Relaxed crystal structures

Pb2GeF8 (C2/m), relaxed in r2SCAN:
{"group": "C2/m", "cell": {"a": 10.203, "b": 7.47, "c": 4.757, "beta": 108.7}, "sites": [["Pb", "4i", 0.3407, 0, 0.6572], ["Ge", "2a", 0, 0, 0], ["F", "4i", 0.1117, 0, 0.7815], ["F", "4i", 0.416, 0, 0.1904], ["F", "8j", 0.1093, 0.1716, 0.2367]]}

GeF2 (P212121), relaxed in HSE06:
{"group": "P2_12_12_1", "cell": {"a": 5.1, "b": 5.108, "c": 8.64}, "sites": [["Ge", "4a", 0.2938, 0.0207, 0.1328], ["F", "4a", 0.5314, 0.1106, 0.9866], ["F", "4a", 0.4102, 0.2885, 0.2684]]}

SrGeF4 (P4/nmm), relaxed in r2SCAN:
{"group": "P4/nmm", "origin": 2, "cell": {"a": 4.156, "c": 10.154}, "sites": [["Sr", "2c", 0.25, 0.25, 0.1331], ["Ge", "2c", 0.25, 0.25, 0.6338], ["F", "2a", 0.75, 0.25, 0], ["F", "2c", 0.25, 0.25, 0.8179], ["F", "4f", 0.75, 0.25, 0.3139]]}

La2GeF2 (P-3m1), relaxed in r2SCAN:
{"group": "P-3m1", "cell": {"a": 4.286, "c": 7.057}, "sites": [["Ge", "1a", 0, 0, 0], ["La", "2d", "1/3", "2/3", 0.2478], ["F", "2d", "1/3", "2/3", 0.6042]]}

BaCa2GeF2 (P-3m1), relaxed in r2SCAN:
{"group": "P-3m1", "cell": {"a": 4.79, "c": 7.773}, "sites": [["Ge", "1a", 0, 0, 0], ["Ba", "1b", 0, 0, 0.5], ["Ca", "2d", "1/3", "2/3", 0.1375], ["F", "2d", "1/3", "2/3", 0.4225]]}

CaGeF (R-3m), relaxed in r2SCAN:
{"group": "R-3m", "cell": {"a": 3.916, "c": 25.177}, "sites": [["Ca", "6c", 0, 0, 0.2283], ["Ge", "6c", 0, 0, 0.3551], ["F", "6c", 0, 0, 0.1352]]}

CaGeF (R-3m), relaxed in r2SCAN:
{"group": "R-3m", "cell": {"a": 3.924, "c": 24.705}, "sites": [["Ca", "6c", 0, 0, 0.1038], ["Ge", "6c", 0, 0, 0.3547], ["F", "6c", 0, 0, 0.1977]]}

SrGeF (R-3m), relaxed in r2SCAN:
{"group": "R-3m", "cell": {"a": 4.069, "c": 26.883}, "sites": [["Sr", "6c", 0, 0, 0.2297], ["Ge", "6c", 0, 0, 0.3534], ["F", "6c", 0, 0, 0.1355]]}

Ac2GeF2 (P-3m1), relaxed in r2SCAN:
{"group": "P-3m1", "cell": {"a": 4.488, "c": 7.228}, "sites": [["Ge", "1a", 0, 0, 0], ["Ac", "2d", "1/3", "2/3", 0.2464], ["F", "2d", "1/3", "2/3", 0.6032]]}
